Relaxed structures from a DFT study of interstitial F at the (131) twin boundary in C54 TiSi2

They can include metastable forms and reference structures, such as a clean host or a free molecule. Learned potentials proposed many of the starting structures, and made any amorphous part.

A bicrystal and its third vector (FSi96Ti48), relaxed in r2SCAN:
145
Lattice="6.2638 7.4844 0.0001 -3.5063 7.4844 -0.0045 0.0131 -0.0105 27.599" pbc="T T T"
Ti 1.407 2.968 0.409
Si 0.346 5.363 0.398
Si -0.895 8.067 0.441
Si 3.99 8.069 0.447
Ti 2.786 10.453 0.411
Si 1.723 12.846 0.397
Si 0.214 0.783 0.934
Si 1.592 8.267 0.933
Ti -2.135 5.876 0.963
Ti 2.752 5.877 0.964
Si -1.051 3.397 1.123
Si 0.327 10.882 1.118
Ti 0.254 6.977 2.625
Ti 5.14 6.978 2.627
Si 1.456 4.507 2.733
Si -0.92 9.435 2.666
Si 3.967 9.437 2.672
Si 2.835 11.992 2.736
Ti 0.152 2.381 3.24
Si -0.994 4.835 3.233
Si 3.89 4.835 3.231
Ti 1.53 9.865 3.232
Si -2.193 7.373 3.302
Si 2.691 7.371 3.297
Ti 2.602 3.52 4.989
Si 1.425 5.994 4.968
Si 0.272 8.523 5.011
Si 5.159 8.52 5.014
Ti 3.984 11.004 4.992
Si 2.806 13.478 4.972
Ti -1.018 6.387 5.548
Ti 3.865 6.384 5.543
Si -2.173 8.857 5.511
Si 2.71 8.855 5.503
Si 0.163 3.908 5.579
Si 1.539 11.39 5.563
Si -1.115 2.502 7.207
Si 0.254 9.987 7.21
Si -2.279 5.04 7.31
Si 2.604 5.042 7.305
Ti -3.441 7.512 7.274
Ti 1.438 7.513 7.264
Si 0.159 5.388 7.819
Ti 2.694 10.385 7.821
Si 1.537 12.862 7.797
Ti 1.322 2.906 7.853
Si -1.001 7.907 7.877
Si 3.882 7.895 7.85
Si 0.057 1.527 9.547
Ti -1.102 4.025 9.547
Si -2.252 6.493 9.535
Si 2.612 6.514 9.544
Si 1.367 9.027 9.535
Ti 0.269 11.518 9.541
Si 3.737 9.411 9.943
Si 1.349 4.439 10.145
Si -1.029 9.411 10.097
Si 2.714 11.902 10.147
Ti 0.17 6.887 10.209
Ti 5.056 6.866 10.161
Si 5.089 8.766 11.811
Si 0.101 3.245 11.854
Ti -2.185 8.042 11.862
Ti 2.682 8.063 11.896
Si 1.448 10.576 11.863
Si 3.779 5.611 12.036
Si -1.11 5.625 12.07
Si 0.24 8.525 12.271
Si 2.732 13.204 12.307
Si 1.364 5.807 12.354
Ti 3.878 10.899 12.428
Ti 2.505 3.413 12.472
F -0.193 0.793 13.281
Ti 0.007 4.513 14.223
Si 2.493 9.531 14.192
Ti 1.397 11.971 14.19
Si -1.205 6.898 14.269
Si 3.644 6.89 14.279
Si 1.207 2.311 14.548
Si 1.211 6.682 14.776
Ti 0.074 9.085 14.8
Si 2.516 4.26 14.911
Ti 4.948 9.036 14.884
Si 3.848 11.501 14.953
Si 2.558 14.002 14.981
Si -1.183 5.512 16.488
Ti -2.36 7.974 16.473
Ti 2.532 7.974 16.494
Si 3.726 5.521 16.575
Si 1.331 10.445 16.558
Si -0.086 2.97 16.654
Ti 1.26 5.094 17.1
Si 0.093 7.574 17.143
Si -1.098 10.126 17.055
Si 3.766 10.108 17.106
Ti 2.647 12.538 17.133
Si 4.98 7.582 17.186
Si -0.017 1.477 18.843
Si 1.364 8.958 18.813
Ti 0.181 11.428 18.836
Ti -1.198 3.95 18.856
Si -2.37 6.432 18.878
Si 2.511 6.427 18.884
Si 1.25 3.569 19.446
Si 0.077 6.101 19.366
Si 4.962 6.084 19.391
Ti -1.078 8.572 19.392
Ti 3.807 8.563 19.419
Si 2.621 11.038 19.451
Si 2.528 4.969 21.08
Ti 1.349 7.438 21.131
Ti 6.233 7.439 21.135
Si 3.902 12.454 21.084
Si 0.187 9.909 21.156
Si 5.071 9.91 21.173
Si 1.255 2.085 21.669
Ti 0.087 4.567 21.701
Si -1.092 7.049 21.735
Si 3.793 7.044 21.747
Si 2.634 9.563 21.678
Ti 1.464 12.047 21.708
Ti 2.528 3.439 23.396
Si 1.375 5.924 23.427
Si 0.181 8.442 23.398
Si 5.065 8.441 23.408
Ti 3.905 10.924 23.399
Si 2.754 13.409 23.432
Si -1.058 5.569 23.929
Si 3.827 5.566 23.934
Si 0.082 3.051 23.995
Ti -2.255 8.064 24.02
Ti 2.628 8.062 24.028
Si 1.46 10.533 23.994
Si 1.353 4.355 25.705
Si 2.732 11.841 25.708
Ti 0.132 6.889 25.778
Ti 5.017 6.888 25.784
Si -0.969 9.351 25.835
Si 3.916 9.351 25.841
Si -2.321 6.415 26.061
Si 2.563 6.414 26.064
Si 0.065 1.664 26.17
Si 1.443 9.148 26.169
Ti -1.071 4.041 26.254
Ti 0.307 11.525 26.251
